Relaxed structures from a DFT study of these cases:
- MoOF4 adsorbed on a full inhibitor layer of bis(dimethylamino)dimethylsilane (bound by SiMe2(NMe2)2 → SiC6H17N2* + ½ H2; 2.0 per nm²) on bare Mo(110)
- the reaction MoOF4 → MoOF3* + F* at a full inhibitor layer of bis(dimethylamino)dimethylsilane (bound by SiMe2(NMe2)2 → SiC6H17N2* + ½ H2; 2.0 per nm²) on bare Mo(110)
- MoOF4 adsorbed on a full inhibitor layer of bis(dimethylamino)dimethylsilane (bound by SiMe2(NMe2)2 → SiC6H17N2* + ½ H2; 2.0 per nm²), less one molecule per cell, on bare Mo(110)
- the reaction MoOF4 → MoOF3* + F* at a full inhibitor layer of bis(dimethylamino)dimethylsilane (bound by SiMe2(NMe2)2 → SiC6H17N2* + ½ H2; 2.0 per nm²), less one molecule per cell, on bare Mo(110)

They can include metastable forms and reference structures, such as a clean host or a free molecule. Learned potentials proposed many of the starting structures, and made any amorphous part.

A slab (C18F4H51Mo89N6OSi3), relaxed in r2SCAN+rVV10 with the first 44 atoms held:
172
Lattice="12.9631 0 0 -6.1003 11.8623 0 0 0 27.5" pbc="T T F"
Mo 6.482 0 6
Mo 9.15 0.539 6
Mo 11.819 1.078 6
Mo 1.525 1.618 6
Mo 4.194 2.157 6
Mo 6.863 2.696 6
Mo 9.532 3.235 6
Mo -0.762 3.774 6
Mo 1.906 4.314 6
Mo 4.575 4.853 6
Mo 7.244 5.392 6
Mo -3.05 5.931 6
Mo -0.381 6.47 6
Mo 2.288 7.01 6
Mo 4.957 7.549 6
Mo 7.625 8.088 6
Mo -2.669 8.627 6
Mo 0 9.166 6
Mo 2.669 9.706 6
Mo 5.338 10.245 6
Mo -4.957 10.784 6
Mo -2.288 11.323 6
Mo 0 0 8.223
Mo 2.669 0.539 8.223
Mo 5.338 1.078 8.223
Mo 8.007 1.618 8.223
Mo 10.676 2.157 8.223
Mo 0.381 2.696 8.223
Mo 3.05 3.235 8.223
Mo 5.719 3.774 8.223
Mo 8.388 4.314 8.223
Mo -1.906 4.853 8.223
Mo 0.763 5.392 8.223
Mo 3.431 5.931 8.223
Mo 6.1 6.47 8.223
Mo 8.769 7.01 8.223
Mo -1.525 7.549 8.223
Mo 1.144 8.088 8.223
Mo 3.813 8.627 8.223
Mo 6.482 9.166 8.223
Mo -3.813 9.706 8.223
Mo -1.144 10.245 8.223
Mo 1.525 10.784 8.223
Mo 4.194 11.323 8.223
Mo 6.488 0.022 10.45
Mo -0.812 3.794 10.418
Mo -0.379 6.465 10.447
Mo 2.262 7.02 10.416
Mo -4.945 10.806 10.448
Mo -2.262 11.311 10.44
Mo 9.157 0.533 10.475
Mo 11.811 1.085 10.471
Mo 1.523 1.617 10.463
Mo 4.177 2.141 10.474
Mo 6.859 2.678 10.457
Mo 9.498 3.217 10.462
Mo 1.917 4.332 10.452
Mo 4.561 4.844 10.47
Mo 7.254 5.398 10.472
Mo -3.05 5.956 10.498
Mo 4.933 7.526 10.473
Mo 7.618 8.077 10.47
Mo -2.676 8.605 10.464
Mo -0.011 9.158 10.469
Mo 2.674 9.712 10.452
Mo 5.368 10.252 10.463
Mo -1.939 4.835 12.536
Mo 0.796 5.396 12.546
Mo -3.801 9.657 12.533
Mo 5.375 1.052 12.593
Mo 0.397 2.805 12.556
Mo 5.668 3.816 12.557
Mo 8.387 4.293 12.581
Mo 6.092 6.492 12.646
Mo 1.18 8.031 12.57
Mo 3.814 8.581 12.558
Mo 6.483 9.149 12.565
Mo -1.055 10.243 12.569
Mo 1.582 10.721 12.63
Mo 4.17 11.286 12.621
Mo 2.746 0.472 12.652
Mo 8.05 1.635 12.723
Mo 10.68 2.082 12.685
Mo 3.015 3.184 12.716
Mo 3.447 5.903 12.69
Mo 8.673 6.948 12.767
Mo -1.482 7.546 12.762
Mo -6.08 11.823 12.763
O -0.675 1.785 13.97
C -2.295 9.38 14.338
C 4.787 5.518 14.507
H -3.211 10.026 14.495
C 2.88 10.674 14.53
Mo 1.303 1.489 14.594
H 5.127 4.442 14.61
H 5.761 6.091 14.641
H 3.999 10.812 14.634
H 5.665 0.417 14.749
H 5.594 2.236 14.733
H -1.522 10.075 14.747
F 3.018 0.387 14.849
F 2.881 2.921 14.78
H -2.29 4.975 14.793
H 2.756 9.646 14.906
F -5.791 11.562 14.909
N -1.302 6.836 15.041
N 7.523 1.404 15.077
H -0.525 4.875 15.067
H 0.821 6.799 15.133
C 6.055 1.35 15.206
N 8.768 7.331 15.164
H 6.8 8.076 15.216
H 8.019 9.355 15.193
H 7.494 3.493 15.294
C -1.437 5.409 15.347
H 0.1 8.394 15.386
H 4.376 8.399 15.38
H 1.669 4.542 15.549
Si -2.569 7.982 15.493
H 11.096 0.468 15.612
H 8.952 5.248 15.555
C -0.018 7.329 15.597
C 7.783 8.367 15.588
H 9.061 2.738 15.665
C 7.98 2.631 15.765
Si 2.192 11.775 15.841
H 7.36 5.937 15.867
C 8.432 6.116 15.946
H 0.103 10.48 16.091
H 5.706 1.339 16.244
H -1.624 5.22 16.414
Si 4.298 5.783 16.351
C 4.641 8.493 16.439
F 1.066 1.778 16.512
H 5.428 9.256 16.513
C 10.85 0.746 16.634
C 1.754 4.792 16.608
H 11.025 1.828 16.726
H 0.03 7.168 16.68
H 7.737 8.427 16.681
H 7.714 2.617 16.831
H 4.566 3.4 16.842
N 2.616 5.955 16.787
C 0.858 10.855 16.783
N 5.094 7.213 16.938
N 9.488 0.381 16.98
H 0.755 5.017 16.992
H 8.669 6.247 17.011
H 3.762 8.888 16.975
H 2.101 3.894 17.131
H 6.075 4.24 17.219
H 11.57 0.249 17.294
C 4.987 4.31 17.278
C -2.432 8.422 17.304
H 1.322 9.994 17.274
H -1.474 8.908 17.498
H 0.339 11.44 17.543
H -3.212 9.131 17.588
H -2.504 7.555 17.967
C 2.424 6.507 18.125
H 2.935 7.461 18.238
H 4.703 4.327 18.333
H 1.356 6.678 18.297
C 5.657 7.305 18.27
H 6.5 8.007 18.281
C 9.186 0.727 18.355
H 9.315 1.804 18.539
H 8.163 0.459 18.621
H 6.025 6.334 18.604
H 2.768 5.836 18.931
H 9.863 0.199 19.039
H 4.935 7.669 19.017

A slab (C18F4H51Mo89N6OSi3), relaxed in r2SCAN+rVV10 with the first 44 atoms held:
172
Lattice="12.9631 0 0 -6.1003 11.8623 0 0 0 27.5" pbc="T T F"
Mo 6.482 0 6
Mo 9.15 0.539 6
Mo 11.819 1.078 6
Mo 1.525 1.618 6
Mo 4.194 2.157 6
Mo 6.863 2.696 6
Mo 9.532 3.235 6
Mo -0.762 3.774 6
Mo 1.906 4.314 6
Mo 4.575 4.853 6
Mo 7.244 5.392 6
Mo -3.05 5.931 6
Mo -0.381 6.47 6
Mo 2.288 7.01 6
Mo 4.957 7.549 6
Mo 7.625 8.088 6
Mo -2.669 8.627 6
Mo 0 9.166 6
Mo 2.669 9.706 6
Mo 5.338 10.245 6
Mo -4.957 10.784 6
Mo -2.288 11.323 6
Mo 0 0 8.223
Mo 2.669 0.539 8.223
Mo 5.338 1.078 8.223
Mo 8.007 1.618 8.223
Mo 10.676 2.157 8.223
Mo 0.381 2.696 8.223
Mo 3.05 3.235 8.223
Mo 5.719 3.774 8.223
Mo 8.388 4.314 8.223
Mo -1.906 4.853 8.223
Mo 0.763 5.392 8.223
Mo 3.431 5.931 8.223
Mo 6.1 6.47 8.223
Mo 8.769 7.01 8.223
Mo -1.525 7.549 8.223
Mo 1.144 8.088 8.223
Mo 3.813 8.627 8.223
Mo 6.482 9.166 8.223
Mo -3.813 9.706 8.223
Mo -1.144 10.245 8.223
Mo 1.525 10.784 8.223
Mo 4.194 11.323 8.223
Mo 6.488 0.023 10.446
Mo -0.808 3.792 10.413
Mo -0.376 6.463 10.447
Mo 2.263 7.017 10.42
Mo -4.951 10.802 10.445
Mo -2.273 11.318 10.445
Mo 9.152 0.53 10.475
Mo 11.809 1.08 10.474
Mo 1.526 1.611 10.474
Mo 4.178 2.15 10.471
Mo 6.857 2.685 10.46
Mo 9.499 3.217 10.456
Mo 1.919 4.328 10.466
Mo 4.561 4.845 10.48
Mo 7.258 5.402 10.469
Mo -3.047 5.956 10.496
Mo 4.933 7.526 10.473
Mo 7.62 8.077 10.47
Mo -2.675 8.606 10.46
Mo -0.012 9.162 10.469
Mo 2.673 9.711 10.454
Mo 5.372 10.252 10.465
Mo -1.93 4.823 12.534
Mo 0.796 5.382 12.54
Mo -3.811 9.662 12.527
Mo 2.758 0.499 12.623
Mo 5.37 1.053 12.585
Mo 0.408 2.765 12.554
Mo 5.686 3.803 12.55
Mo 8.392 4.298 12.576
Mo 6.097 6.497 12.646
Mo 1.187 8.034 12.572
Mo 3.815 8.583 12.555
Mo 6.485 9.158 12.567
Mo -1.06 10.249 12.568
Mo 1.574 10.726 12.642
Mo 4.16 11.274 12.624
Mo 8.046 1.637 12.723
Mo 10.659 2.089 12.663
Mo 3.022 3.19 12.744
Mo 3.461 5.907 12.709
Mo 8.689 6.949 12.766
Mo -1.478 7.547 12.753
Mo -6.07 11.834 12.787
O -0.715 1.7 13.921
C -2.285 9.383 14.334
H -3.214 10.003 14.495
C 4.797 5.622 14.563
H 5.81 6.136 14.643
C 2.85 10.706 14.553
H 3.971 10.844 14.646
Mo 1.24 1.571 14.687
H 5.077 4.537 14.672
H -1.516 10.092 14.733
F 2.826 0.339 14.797
H 5.622 0.494 14.763
H 5.585 2.31 14.771
H -2.173 4.962 14.813
F 2.873 2.894 14.87
H 2.728 9.681 14.937
N -1.24 6.859 15.026
F -5.75 11.626 15.02
N 7.501 1.446 15.088
H -0.406 4.912 15.086
H 0.884 6.885 15.072
C 6.035 1.414 15.23
N 8.816 7.319 15.163
H 6.847 8.055 15.23
H 8.059 9.337 15.196
H 7.492 3.537 15.267
H 0.12 8.463 15.326
C -1.33 5.432 15.353
H 4.499 8.579 15.425
C 0.039 7.397 15.549
Si -2.525 7.978 15.487
H 11.054 0.517 15.632
H 1.866 4.708 15.595
H 9.051 5.246 15.567
C 7.831 8.349 15.594
H 9.052 2.777 15.651
C 7.972 2.679 15.755
H 7.43 5.885 15.824
C 8.492 6.099 15.939
Si 2.161 11.816 15.854
F 0.461 2.728 16.026
H 0.065 10.53 16.106
H 5.701 1.393 16.275
H -1.507 5.255 16.424
Si 4.385 5.965 16.406
C 4.779 8.671 16.48
H 5.59 9.41 16.536
C 10.804 0.815 16.647
C 1.881 4.991 16.647
H 0.12 7.249 16.632
H 10.962 1.901 16.712
H 7.791 8.406 16.687
H 7.703 2.688 16.821
N 2.71 6.168 16.843
C 0.826 10.899 16.796
H 4.652 3.578 16.908
N 9.449 0.431 17.001
H 0.857 5.191 16.965
H 8.692 6.241 17.01
N 5.202 7.383 16.985
H 3.92 9.097 17.024
H 2.22 4.116 17.219
H 11.529 0.341 17.321
H 6.15 4.422 17.305
C -2.382 8.399 17.304
H 1.288 10.032 17.279
C 5.061 4.491 17.35
H -1.433 8.904 17.497
H -3.177 9.083 17.609
H 0.314 11.481 17.564
H -2.427 7.519 17.951
C 2.495 6.724 18.171
H 1.424 6.901 18.324
C 5.764 7.466 18.317
H 3.008 7.677 18.29
H 6.613 8.162 18.332
C 9.138 0.799 18.366
H 4.765 4.507 18.403
H 9.246 1.883 18.53
H 8.121 0.517 18.636
H 6.124 6.493 18.65
H 2.822 6.055 18.986
H 9.824 0.299 19.063
H 5.044 7.835 19.064

A slab (C18H51Mo88N6Si3), relaxed in r2SCAN+rVV10 with the first 44 atoms held:
166
Lattice="12.9631 0 0 -6.1003 11.8623 0 0 0 27.5" pbc="T T F"
Mo 6.482 0 6
Mo 9.15 0.539 6
Mo 11.819 1.078 6
Mo 1.525 1.618 6
Mo 4.194 2.157 6
Mo 6.863 2.696 6
Mo 9.532 3.235 6
Mo -0.762 3.774 6
Mo 1.906 4.314 6
Mo 4.575 4.853 6
Mo 7.244 5.392 6
Mo -3.05 5.931 6
Mo -0.381 6.47 6
Mo 2.288 7.01 6
Mo 4.957 7.549 6
Mo 7.625 8.088 6
Mo -2.669 8.627 6
Mo 0 9.166 6
Mo 2.669 9.706 6
Mo 5.338 10.245 6
Mo -4.957 10.784 6
Mo -2.288 11.323 6
Mo 0 0 8.223
Mo 2.669 0.539 8.223
Mo 5.338 1.078 8.223
Mo 8.007 1.618 8.223
Mo 10.676 2.157 8.223
Mo 0.381 2.696 8.223
Mo 3.05 3.235 8.223
Mo 5.719 3.774 8.223
Mo 8.388 4.314 8.223
Mo -1.906 4.853 8.223
Mo 0.763 5.392 8.223
Mo 3.431 5.931 8.223
Mo 6.1 6.47 8.223
Mo 8.769 7.01 8.223
Mo -1.525 7.549 8.223
Mo 1.144 8.088 8.223
Mo 3.813 8.627 8.223
Mo 6.482 9.166 8.223
Mo -3.813 9.706 8.223
Mo -1.144 10.245 8.223
Mo 1.525 10.784 8.223
Mo 4.194 11.323 8.223
Mo 6.869 2.68 10.449
Mo -0.771 3.773 10.447
Mo -0.381 6.459 10.448
Mo 2.264 7.015 10.426
Mo -4.968 10.788 10.436
Mo 6.478 0.012 10.467
Mo 9.148 0.529 10.469
Mo 11.812 1.072 10.455
Mo 1.528 1.61 10.451
Mo 4.193 2.156 10.455
Mo 9.517 3.231 10.467
Mo 1.909 4.321 10.471
Mo 4.572 4.862 10.46
Mo 7.256 5.408 10.478
Mo -3.043 5.944 10.468
Mo 4.937 7.543 10.477
Mo 7.63 8.097 10.475
Mo -2.676 8.617 10.48
Mo -0.002 9.167 10.459
Mo 2.67 9.717 10.466
Mo 5.353 10.247 10.455
Mo -2.284 11.314 10.461
Mo 0.812 5.346 12.549
Mo 3.824 8.588 12.547
Mo 12.959 0.005 12.576
Mo 2.658 0.553 12.577
Mo 5.316 1.092 12.615
Mo 10.667 2.151 12.588
Mo 0.356 2.677 12.59
Mo 2.996 3.182 12.586
Mo 5.644 3.824 12.559
Mo 8.403 4.347 12.576
Mo -1.915 4.822 12.601
Mo 6.131 6.528 12.626
Mo -1.478 7.485 12.633
Mo 1.176 8.045 12.557
Mo 6.493 9.192 12.593
Mo -3.75 9.706 12.633
Mo -1.135 10.283 12.622
Mo 1.564 10.753 12.643
Mo 4.191 11.364 12.648
Mo 8.002 1.665 12.695
Mo 3.472 5.911 12.692
Mo 8.726 7.034 12.772
C 4.959 5.404 14.403
H 5.419 4.358 14.515
H 5.867 6.067 14.608
C -2.598 9.971 14.612
H 3.962 10.723 14.613
C 2.838 10.864 14.557
H 5.58 2.193 14.707
H -1.501 10.241 14.698
H 5.845 0.409 14.842
H -2.123 5.396 14.934
H 2.509 9.874 14.903
N -1.301 7.359 15.005
N 7.584 1.594 15.087
H 0.809 7.366 15.076
H 7.791 9.456 15.121
C 6.135 1.396 15.245
H 2.993 3.29 15.151
H 7.406 3.688 15.217
H -0.368 5.484 15.206
N 8.722 7.527 15.197
H 3.457 7.981 15.172
H 0.069 8.976 15.242
H -3.072 10.799 15.158
H 11.314 0.547 15.271
H 6.678 8.083 15.271
C -1.327 5.954 15.448
C -0.032 7.927 15.521
Si -2.69 8.373 15.518
H 9.023 3.055 15.579
H 1.313 3.491 15.638
H 9.095 5.481 15.648
C 7.646 8.479 15.595
C 7.955 2.878 15.711
Si 8.494 0.213 15.858
H 7.434 6.009 15.855
H 11.323 2.135 16.022
C 2.347 3.644 15.97
C 8.475 6.303 15.991
H 4.471 9.115 16.099
C 11.157 1.062 16.221
Si 4.28 5.536 16.166
C 3.802 8.248 16.181
H 5.805 1.428 16.291
N 2.613 5.039 16.273
H -1.494 5.865 16.533
H 0.038 7.821 16.612
H 0.43 10.744 16.598
H 7.62 8.605 16.686
N 9.841 0.796 16.763
H 7.708 2.894 16.782
H 2.533 2.982 16.834
N 4.477 7.128 16.784
H 2.92 8.567 16.763
H 11.935 0.73 16.922
H 5.212 3.387 16.946
H 8.641 6.478 17.063
C 1.236 11.277 17.107
C 5.248 4.412 17.316
H 0.809 5.31 17.31
H 6.299 4.684 17.427
C -2.542 8.588 17.383
C 1.883 5.462 17.455
H 2.052 6.523 17.65
H -1.686 9.23 17.608
H 1.807 10.547 17.687
H 6.87 0.107 17.81
H -3.424 9.086 17.792
H -2.406 7.653 17.932
C 9.692 1.387 18.078
H 9.826 2.48 18.053
C 4.955 7.443 18.113
H 5.586 8.341 18.083
H 4.793 4.411 18.311
H 2.169 4.898 18.361
H 8.709 1.179 18.499
H 5.548 6.629 18.526
H 10.446 0.983 18.765
H 4.129 7.654 18.812

A slab (C18F4H51Mo89N6OSi3), relaxed in r2SCAN+rVV10 with the first 44 atoms held:
172
Lattice="12.9631 0 0 -6.1003 11.8623 0 0 0 27.5" pbc="T T F"
Mo 6.482 0 6
Mo 9.15 0.539 6
Mo 11.819 1.078 6
Mo 1.525 1.618 6
Mo 4.194 2.157 6
Mo 6.863 2.696 6
Mo 9.532 3.235 6
Mo -0.762 3.774 6
Mo 1.906 4.314 6
Mo 4.575 4.853 6
Mo 7.244 5.392 6
Mo -3.05 5.931 6
Mo -0.381 6.47 6
Mo 2.288 7.01 6
Mo 4.957 7.549 6
Mo 7.625 8.088 6
Mo -2.669 8.627 6
Mo 0 9.166 6
Mo 2.669 9.706 6
Mo 5.338 10.245 6
Mo -4.957 10.784 6
Mo -2.288 11.323 6
Mo 0 0 8.223
Mo 2.669 0.539 8.223
Mo 5.338 1.078 8.223
Mo 8.007 1.618 8.223
Mo 10.676 2.157 8.223
Mo 0.381 2.696 8.223
Mo 3.05 3.235 8.223
Mo 5.719 3.774 8.223
Mo 8.388 4.314 8.223
Mo -1.906 4.853 8.223
Mo 0.763 5.392 8.223
Mo 3.431 5.931 8.223
Mo 6.1 6.47 8.223
Mo 8.769 7.01 8.223
Mo -1.525 7.549 8.223
Mo 1.144 8.088 8.223
Mo 3.813 8.627 8.223
Mo 6.482 9.166 8.223
Mo -3.813 9.706 8.223
Mo -1.144 10.245 8.223
Mo 1.525 10.784 8.223
Mo 4.194 11.323 8.223
Mo -0.806 3.79 10.405
Mo 2.265 7.02 10.417
Mo 2.665 9.706 10.446
Mo -4.963 10.779 10.437
Mo -2.283 11.323 10.449
Mo 6.478 0.026 10.453
Mo 9.151 0.531 10.477
Mo 11.8 1.074 10.47
Mo 1.536 1.612 10.456
Mo 4.187 2.159 10.479
Mo 6.866 2.684 10.452
Mo 9.501 3.216 10.463
Mo 1.912 4.339 10.459
Mo 4.562 4.851 10.486
Mo 7.258 5.404 10.481
Mo -3.044 5.951 10.492
Mo -0.377 6.47 10.45
Mo 4.947 7.535 10.481
Mo 7.621 8.072 10.467
Mo -2.679 8.607 10.462
Mo -0.022 9.169 10.465
Mo 5.366 10.243 10.467
Mo 0.38 2.723 12.499
Mo -1.91 4.814 12.526
Mo 0.818 5.383 12.542
Mo -3.8 9.644 12.529
Mo 2.694 0.487 12.625
Mo 5.337 1.067 12.582
Mo 5.696 3.838 12.563
Mo 8.399 4.289 12.588
Mo 1.19 8.036 12.565
Mo 3.81 8.576 12.558
Mo 6.449 9.194 12.643
Mo -1.092 10.256 12.581
Mo 1.551 10.723 12.626
Mo 4.113 11.296 12.588
Mo 8.048 1.651 12.711
Mo 10.7 2.085 12.686
Mo 3.482 5.91 12.718
Mo 6.125 6.526 12.662
Mo -1.455 7.508 12.73
Mo -6.076 11.859 12.728
Mo 2.986 3.175 12.831
Mo 8.72 6.959 12.771
O -0.596 1.608 13.968
C -2.365 9.46 14.376
F 6.57 10.492 14.38
C 4.866 5.455 14.512
C 2.849 10.68 14.524
Mo 1.42 2.004 14.599
H 5.243 4.382 14.567
H -3.318 10.035 14.555
H 3.971 10.713 14.611
H 5.697 0.478 14.735
H 5.827 6.052 14.658
F 2.703 0.43 14.795
H 5.649 2.292 14.768
H -1.617 10.2 14.756
H -1.706 4.972 14.925
H 2.642 9.656 14.867
F 3.246 2.965 14.988
N -1.096 7.02 15.016
H 1.007 7.231 15.028
N 7.57 1.428 15.065
H 4.122 8.08 15.141
C 6.104 1.394 15.214
H 7.593 3.515 15.24
H 0.023 5.237 15.214
N 8.919 7.224 15.187
H 0.113 8.768 15.158
H 9.387 5.162 15.369
C -0.978 5.617 15.438
H 6.89 7.769 15.413
C 0.126 7.724 15.475
Si -2.481 8.016 15.5
H 7.989 9.14 15.463
H 11.215 0.182 15.598
H 9.148 2.731 15.597
C 8.068 2.654 15.721
H 7.712 5.599 15.676
C 8.744 5.908 15.829
C 7.865 8.102 15.767
Si 2.24 11.812 15.836
F 0.53 3.162 15.855
H 5.166 9.136 16.114
C 4.396 8.352 16.168
H 0.084 10.636 16.238
H 5.77 1.352 16.257
Si 4.464 5.565 16.408
H 11.241 1.686 16.511
H -1.136 5.494 16.519
C 10.978 0.62 16.565
H 0.228 7.671 16.563
H 3.514 8.805 16.652
H 7.819 2.674 16.789
N 9.587 0.414 16.926
H 5.599 3.417 16.913
H 8.934 5.956 16.913
N 4.863 7.187 16.872
H 7.874 8.034 16.862
C 0.918 10.964 16.862
N 2.933 5.137 17.093
H 6.698 4.759 17.22
H 11.634 0.153 17.312
H 3.301 3.069 17.26
C 5.663 4.432 17.3
H 2.265 7.122 17.254
C -2.353 8.41 17.325
H 1.363 10.079 17.325
H -1.429 8.953 17.531
H 1.039 5.887 17.594
H -3.178 9.051 17.642
H 1.682 3.573 17.716
C 2.099 6.145 17.706
H 0.499 11.58 17.659
C 2.735 3.856 17.753
H -2.361 7.517 17.957
C 9.318 0.929 18.254
H 9.56 2 18.329
C 5.161 7.497 18.256
H 5.923 8.286 18.311
H 5.406 4.383 18.361
H 8.272 0.801 18.531
H 3.043 3.902 18.812
H 2.295 6.237 18.789
H 5.544 6.623 18.783
H 4.277 7.866 18.8
H 9.931 0.406 18.999

A slab (C18F4H51Mo89N6OSi3), relaxed in r2SCAN+rVV10 with the first 44 atoms held:
172
Lattice="12.9631 0 0 -6.1003 11.8623 0 0 0 27.5" pbc="T T F"
Mo 6.482 0 6
Mo 9.15 0.539 6
Mo 11.819 1.078 6
Mo 1.525 1.618 6
Mo 4.194 2.157 6
Mo 6.863 2.696 6
Mo 9.532 3.235 6
Mo -0.762 3.774 6
Mo 1.906 4.314 6
Mo 4.575 4.853 6
Mo 7.244 5.392 6
Mo -3.05 5.931 6
Mo -0.381 6.47 6
Mo 2.288 7.01 6
Mo 4.957 7.549 6
Mo 7.625 8.088 6
Mo -2.669 8.627 6
Mo 0 9.166 6
Mo 2.669 9.706 6
Mo 5.338 10.245 6
Mo -4.957 10.784 6
Mo -2.288 11.323 6
Mo 0 0 8.223
Mo 2.669 0.539 8.223
Mo 5.338 1.078 8.223
Mo 8.007 1.618 8.223
Mo 10.676 2.157 8.223
Mo 0.381 2.696 8.223
Mo 3.05 3.235 8.223
Mo 5.719 3.774 8.223
Mo 8.388 4.314 8.223
Mo -1.906 4.853 8.223
Mo 0.763 5.392 8.223
Mo 3.431 5.931 8.223
Mo 6.1 6.47 8.223
Mo 8.769 7.01 8.223
Mo -1.525 7.549 8.223
Mo 1.144 8.088 8.223
Mo 3.813 8.627 8.223
Mo 6.482 9.166 8.223
Mo -3.813 9.706 8.223
Mo -1.144 10.245 8.223
Mo 1.525 10.784 8.223
Mo 4.194 11.323 8.223
Mo 6.48 0.026 10.449
Mo -0.809 3.792 10.409
Mo 2.265 7.018 10.417
Mo 2.663 9.708 10.445
Mo -4.96 10.781 10.437
Mo -2.278 11.321 10.444
Mo 9.149 0.533 10.476
Mo 11.805 1.081 10.475
Mo 1.537 1.605 10.453
Mo 4.185 2.157 10.475
Mo 6.859 2.688 10.46
Mo 9.499 3.217 10.459
Mo 1.912 4.332 10.465
Mo 4.564 4.853 10.486
Mo 7.259 5.406 10.475
Mo -3.043 5.952 10.497
Mo -0.376 6.463 10.452
Mo 4.944 7.537 10.476
Mo 7.623 8.072 10.464
Mo -2.676 8.604 10.46
Mo -0.019 9.163 10.467
Mo 5.365 10.244 10.464
Mo 0.399 2.721 12.535
Mo -1.923 4.81 12.531
Mo 0.815 5.391 12.537
Mo -3.787 9.638 12.516
Mo 2.717 0.482 12.615
Mo 5.344 1.058 12.586
Mo 5.697 3.827 12.564
Mo 8.383 4.299 12.585
Mo 1.187 8.039 12.572
Mo 3.795 8.589 12.558
Mo 6.441 9.196 12.635
Mo -1.067 10.249 12.578
Mo 1.557 10.722 12.632
Mo 4.115 11.296 12.587
Mo 8.044 1.654 12.723
Mo 10.679 2.078 12.679
Mo 3.474 5.923 12.717
Mo 6.108 6.538 12.652
Mo -6.066 11.852 12.738
Mo 3.031 3.177 12.77
Mo 8.703 6.953 12.773
Mo -1.464 7.529 12.751
O -0.667 1.594 13.976
C -2.284 9.364 14.339
F 6.491 10.51 14.369
H -3.223 9.971 14.504
C 2.864 10.671 14.534
Mo 1.303 1.855 14.593
C 4.839 5.627 14.551
H 5.837 6.168 14.647
H 3.977 10.805 14.633
H 5.142 4.546 14.659
H -1.518 10.083 14.731
F 2.734 0.398 14.77
H 5.631 0.473 14.754
H 5.598 2.289 14.779
H -2.104 4.949 14.798
F 3.117 2.9 14.934
H 2.734 9.642 14.907
N -1.184 6.853 15.011
H 0.942 6.898 15.039
N 7.512 1.417 15.093
H -0.336 4.913 15.062
C 6.045 1.388 15.229
N 8.877 7.25 15.183
H 7.518 3.505 15.284
C -1.262 5.425 15.334
H 6.913 7.996 15.305
H 0.162 8.47 15.302
H 8.128 9.26 15.33
H 4.578 8.567 15.423
H 9.101 5.159 15.482
C 0.094 7.402 15.524
Si -2.481 7.949 15.492
H 1.897 4.685 15.588
H 11.161 0.24 15.68
H 9.069 2.729 15.681
C 7.899 8.257 15.679
C 7.985 2.642 15.771
H 7.503 5.809 15.84
Si 2.181 11.782 15.839
C 8.573 6.002 15.917
F 0.47 2.713 16.117
H 0.061 10.533 16.121
H 5.705 1.36 16.272
H -1.433 5.241 16.405
Si 4.411 5.944 16.4
C 4.824 8.649 16.488
C 10.882 0.647 16.649
H 11.111 1.721 16.628
C 1.905 4.974 16.639
H 0.189 7.251 16.604
H 5.64 9.376 16.571
H 7.706 2.649 16.834
N 2.735 6.151 16.827
H 7.873 8.25 16.773
C 0.85 10.872 16.794
H 4.665 3.554 16.886
N 9.491 0.38 16.971
H 0.88 5.178 16.952
H 8.823 6.092 16.984
N 5.222 7.354 17
H 3.952 9.078 17.008
H 2.242 4.104 17.219
H 1.308 9.988 17.249
H 6.166 4.391 17.298
C 5.077 4.461 17.335
C -2.32 8.364 17.309
H 11.537 0.19 17.403
H -1.365 8.859 17.496
H -3.106 9.054 17.622
H 0.373 11.45 17.587
H -2.369 7.482 17.954
C 2.516 6.713 18.153
C 9.178 0.828 18.313
H 1.443 6.88 18.307
C 5.76 7.434 18.341
H 3.02 7.671 18.265
H 9.408 1.896 18.446
H 4.775 4.476 18.386
H 6.614 8.123 18.37
H 8.125 0.68 18.551
H 6.106 6.458 18.683
H 2.849 6.051 18.972
H 9.773 0.274 19.051
H 5.029 7.811 19.074
